Relaxed structures: Fm-3m CdO(100) on C2/c ZnSiO3(110)

6 cells of CdO(100) on 2 of ZnSiO3(110), with [01-1] along [1-10]; the film is strained by +4.2% and −1.9% in the plane and −0.7% along its normal. The learned potential PET-MAD placed the film on the substrate, for up to three pairs of terminations. DFT then relaxed up to 6 Å on each side of the interface, with the rest of the substrate held and the rest of the film rigid, and the same atoms of each slab alone.

The interface (60 Cd, 132 O, 24 Si and 24 Zn atoms), relaxed in r2SCAN+rVV10:
240
Lattice="-1.743 6.426 0 -10.5673 0 0 0 0 56" pbc="T T F"
O -10.232 5.266 7.094
O -4.948 5.266 7.094
O -10.155 2.439 7.598
O -4.872 2.439 7.598
Zn -9.141 0.516 7.737
Zn -3.858 0.516 7.737
Si -10.137 4.017 8.068
Si -4.854 4.017 8.068
O -7.288 6.35 8.517
O -2.005 6.35 8.517
Zn -6.276 1.723 8.767
Zn -0.992 1.723 8.767
O -11.509 3.978 9.07
O -6.226 3.978 9.07
O -8.855 4.188 9.088
O -3.572 4.188 9.088
O -8.033 1.088 9.3
O -2.749 1.088 9.3
Si -7.483 5.01 9.38
Si -2.2 5.01 9.38
Si -8.48 1.399 10.821
Si -3.196 1.399 10.821
O -10.013 2.017 10.799
O -4.729 2.017 10.799
O -7.592 5.383 10.954
O -2.309 5.383 10.954
O -7.352 2.472 11.339
O -2.068 2.472 11.339
Zn -9.195 4.825 11.792
Zn -3.911 4.825 11.792
O -8.458 0.181 11.903
O -3.175 0.181 11.903
Si -11.121 2.445 11.951
Si -5.838 2.445 11.951
O -10.752 3.924 12.456
O -5.468 3.924 12.456
Zn -11.833 5.697 12.665
Zn -6.55 5.697 12.665
O -5.782 1.278 13.084
O -0.499 1.278 13.084
O -8.216 5.031 13.582
O -2.933 5.031 13.582
Zn -7.449 0.612 14
Zn -2.165 0.612 14
O -8.53 2.385 14.209
O -3.247 2.385 14.209
Si -8.222 3.879 14.737
Si -2.938 3.879 14.737
O -10.858 6.125 14.67
O -5.574 6.125 14.67
Zn -10.09 1.469 14.853
Zn -4.807 1.469 14.853
O -6.755 3.898 15.451
O -1.471 3.898 15.451
O -6.367 0.829 15.773
O -1.083 0.829 15.773
O -9.397 4.26 15.812
O -4.113 4.26 15.812
Si -10.864 4.975 15.828
Si -5.58 4.975 15.828
Si -6.676 1.363 17.263
Si -1.392 1.363 17.263
O -8.142 2.078 17.28
O -2.859 2.078 17.28
O -11.172 5.509 17.319
O -5.889 5.509 17.319
O -10.784 2.44 17.64
O -5.501 2.44 17.64
Zn -7.449 4.87 18.239
Zn -2.165 4.87 18.239
O -6.681 0.214 18.421
O -1.398 0.214 18.421
Si -9.317 2.46 18.355
Si -4.034 2.46 18.355
O -9.009 3.953 18.882
O -3.725 3.953 18.882
Zn -10.09 5.726 19.091
Zn -4.807 5.726 19.091
O -9.323 1.307 19.51
O -4.039 1.307 19.51
O -11.757 5.06 20.008
O -6.473 5.06 20.008
Zn -5.706 0.641 20.426
Zn -0.422 0.641 20.426
O -6.764 2.429 20.625
O -1.562 2.427 20.627
Si -1.179 3.896 21.139
O -9.116 6.151 21.136
Si -6.437 3.912 21.171
O -3.776 6.169 21.209
Zn -8.321 1.526 21.284
Zn -3.071 1.487 21.286
O -10.236 3.846 21.748
O -4.951 3.933 21.864
O -4.608 0.806 22.133
O -9.908 0.955 22.162
Si -9.11 4.941 22.228
O -7.612 4.298 22.256
O -2.257 4.362 22.324
Si -3.801 5.001 22.346
Si -4.974 1.269 23.64
O -6.41 2.056 23.568
Si -10.213 1.421 23.683
O -9.595 5.304 23.728
O -1.085 2.218 23.751
O -4.151 5.409 23.876
O -3.794 2.338 24.065
O -9.001 2.41 24.147
Zn -11.403 4.818 24.149
O -5.118 0.012 24.638
Zn -5.805 4.848 24.603
O -10.303 0.152 24.669
Si -7.494 2.287 24.795
Si -2.343 2.441 24.827
O -2.103 3.976 25.322
O -7.132 3.769 25.406
Zn -8.59 5.616 25.421
Zn -3.032 5.995 25.683
O -7.371 1.076 25.804
O -2.284 1.262 25.905
O -9.188 4.991 27.214
O -2.656 6.098 27.65
Cd -7.343 3.645 27.815
Cd -11.281 5.08 27.811
Cd -6.601 0.572 27.899
Cd -3.322 1.144 27.873
Cd -10.672 1.919 27.912
O -5.966 5.493 27.896
O -5.234 2.379 28.031
Cd -4.031 4.282 27.992
O -8.575 1.789 28.144
O -1.913 3.131 28.092
Cd -1.112 0.043 30.247
O -6.452 0.178 30.208
O -3.172 1.129 30.231
O -11.294 5.423 30.162
Cd -6.114 5.528 30.208
Cd -8.498 1.249 30.276
O -10.597 2.127 30.308
Cd -5.258 2.304 30.28
Cd -1.999 3.264 30.302
O -7.307 3.502 30.274
Cd -9.305 4.446 30.273
O -4.003 4.436 30.287
Cd -6.414 0.125 32.574
O -1.13 0.125 32.574
O -8.466 1.196 32.574
Cd -3.182 1.196 32.574
Cd -10.518 2.267 32.574
O -5.234 2.267 32.574
Cd -7.286 3.338 32.574
O -2.002 3.338 32.574
O -9.337 4.409 32.574
Cd -4.054 4.409 32.574
Cd -11.389 5.48 32.574
O -6.105 5.48 32.574
O -6.414 0.125 34.911
Cd -1.13 0.125 34.911
Cd -8.466 1.196 34.911
O -3.182 1.196 34.911
O -10.518 2.267 34.911
Cd -5.234 2.267 34.911
O -7.286 3.338 34.911
Cd -2.002 3.338 34.911
Cd -9.337 4.409 34.911
O -4.054 4.409 34.911
O -11.389 5.48 34.911
Cd -6.105 5.48 34.911
Cd -6.414 0.125 37.248
O -1.13 0.125 37.248
O -8.466 1.196 37.248
Cd -3.182 1.196 37.248
Cd -10.518 2.267 37.248
O -5.234 2.267 37.248
Cd -7.286 3.338 37.248
O -2.002 3.338 37.248
O -9.337 4.409 37.248
Cd -4.054 4.409 37.248
Cd -11.389 5.48 37.248
O -6.105 5.48 37.248
O -6.414 0.125 39.586
Cd -1.13 0.125 39.586
Cd -8.466 1.196 39.586
O -3.182 1.196 39.586
O -10.518 2.267 39.586
Cd -5.234 2.267 39.586
O -7.286 3.338 39.586
Cd -2.002 3.338 39.586
Cd -9.337 4.409 39.586
O -4.054 4.409 39.586
O -11.389 5.48 39.586
Cd -6.105 5.48 39.586
Cd -6.414 0.125 41.923
O -1.13 0.125 41.923
O -8.466 1.196 41.923
Cd -3.182 1.196 41.923
Cd -10.518 2.267 41.923
O -5.234 2.267 41.923
Cd -7.286 3.338 41.923
O -2.002 3.338 41.923
O -9.337 4.409 41.923
Cd -4.054 4.409 41.923
Cd -11.389 5.48 41.923
O -6.105 5.48 41.923
O -6.414 0.125 44.26
Cd -1.13 0.125 44.26
Cd -8.466 1.196 44.26
O -3.182 1.196 44.26
O -10.518 2.267 44.26
Cd -5.234 2.267 44.26
O -7.286 3.338 44.26
Cd -2.002 3.338 44.26
Cd -9.337 4.409 44.26
O -4.054 4.409 44.26
O -11.389 5.48 44.26
Cd -6.105 5.48 44.26
Cd -6.415 0.124 46.578
O -1.131 0.124 46.569
O -8.466 1.195 46.569
Cd -3.183 1.195 46.578
Cd -10.518 2.267 46.578
O -5.234 2.267 46.569
Cd -7.286 3.337 46.578
O -2.002 3.337 46.569
O -9.338 4.408 46.569
Cd -4.054 4.408 46.578
Cd -11.389 5.479 46.578
O -6.106 5.479 46.569
O -6.417 0.124 48.891
Cd -1.13 0.125 48.881
Cd -8.466 1.196 48.881
O -3.185 1.195 48.891
O -10.521 2.267 48.891
Cd -5.234 2.267 48.881
O -7.289 3.337 48.891
Cd -2.002 3.338 48.881
Cd -9.337 4.409 48.881
O -4.057 4.408 48.891
O -11.392 5.479 48.891
Cd -6.105 5.48 48.881

The strained slab of Fm-3m CdO(100) alone (60 Cd and 60 O atoms), relaxed in r2SCAN+rVV10:
120
Lattice="-1.743 6.426 0 -10.5673 0 0 0 0 34.56" pbc="T T F"
Cd -6.406 0.13 6.816
O -1.123 0.136 6.806
O -8.459 1.209 6.806
Cd -3.174 1.201 6.816
Cd -10.511 2.276 6.816
O -5.226 2.271 6.807
Cd -7.279 3.342 6.817
O -1.996 3.347 6.807
O -9.332 4.422 6.807
Cd -4.047 4.413 6.816
Cd -11.382 5.489 6.816
O -6.098 5.484 6.806
O -6.407 0.134 9.127
Cd -1.125 0.131 9.12
Cd -8.46 1.202 9.12
O -3.175 1.205 9.127
O -10.51 2.278 9.127
Cd -5.228 2.272 9.12
O -7.279 3.348 9.127
Cd -1.996 3.344 9.12
Cd -9.332 4.416 9.119
O -4.046 4.418 9.127
O -11.382 5.491 9.127
Cd -6.099 5.485 9.119
Cd -6.406 0.134 11.437
O -1.123 0.134 11.437
O -8.458 1.205 11.437
Cd -3.174 1.205 11.437
Cd -10.51 2.276 11.437
O -5.226 2.276 11.437
Cd -7.278 3.347 11.437
O -1.994 3.347 11.437
O -9.329 4.418 11.437
Cd -4.046 4.418 11.437
Cd -11.381 5.489 11.437
O -6.097 5.489 11.437
O -6.406 0.134 13.774
Cd -1.123 0.134 13.774
Cd -8.458 1.205 13.774
O -3.174 1.205 13.774
O -10.51 2.276 13.774
Cd -5.226 2.276 13.774
O -7.278 3.347 13.774
Cd -1.994 3.347 13.774
Cd -9.329 4.418 13.774
O -4.046 4.418 13.774
O -11.381 5.489 13.774
Cd -6.097 5.489 13.774
Cd -6.406 0.134 16.111
O -1.123 0.134 16.111
O -8.458 1.205 16.111
Cd -3.174 1.205 16.111
Cd -10.51 2.276 16.111
O -5.226 2.276 16.111
Cd -7.278 3.347 16.111
O -1.994 3.347 16.111
O -9.329 4.418 16.111
Cd -4.046 4.418 16.111
Cd -11.381 5.489 16.111
O -6.097 5.489 16.111
O -6.406 0.134 18.448
Cd -1.123 0.134 18.448
Cd -8.458 1.205 18.448
O -3.174 1.205 18.448
O -10.51 2.276 18.448
Cd -5.226 2.276 18.448
O -7.278 3.347 18.448
Cd -1.994 3.347 18.448
Cd -9.329 4.418 18.448
O -4.046 4.418 18.448
O -11.381 5.489 18.448
Cd -6.097 5.489 18.448
Cd -6.406 0.134 20.785
O -1.123 0.134 20.785
O -8.458 1.205 20.785
Cd -3.174 1.205 20.785
Cd -10.51 2.276 20.785
O -5.226 2.276 20.785
Cd -7.278 3.347 20.785
O -1.994 3.347 20.785
O -9.329 4.418 20.785
Cd -4.046 4.418 20.785
Cd -11.381 5.489 20.785
O -6.097 5.489 20.785
O -6.406 0.134 23.123
Cd -1.123 0.134 23.123
Cd -8.458 1.205 23.123
O -3.174 1.205 23.123
O -10.51 2.276 23.123
Cd -5.226 2.276 23.123
O -7.278 3.347 23.123
Cd -1.994 3.347 23.123
Cd -9.329 4.418 23.123
O -4.046 4.418 23.123
O -11.381 5.489 23.123
Cd -6.097 5.489 23.123
Cd -6.407 0.133 25.441
O -1.123 0.133 25.432
O -8.458 1.204 25.432
Cd -3.175 1.204 25.441
Cd -10.51 2.275 25.441
O -5.226 2.275 25.432
Cd -7.278 3.346 25.441
O -1.994 3.346 25.432
O -9.33 4.417 25.432
Cd -4.046 4.417 25.441
Cd -11.381 5.488 25.441
O -6.098 5.488 25.432
Cd -1.122 0.134 27.744
Cd -8.458 1.205 27.744
Cd -5.226 2.276 27.744
Cd -1.994 3.347 27.744
Cd -9.329 4.418 27.744
Cd -6.097 5.489 27.744
O -6.409 0.133 27.754
O -3.177 1.204 27.754
O -10.513 2.275 27.754
O -7.281 3.346 27.754
O -4.049 4.417 27.754
O -11.384 5.488 27.754
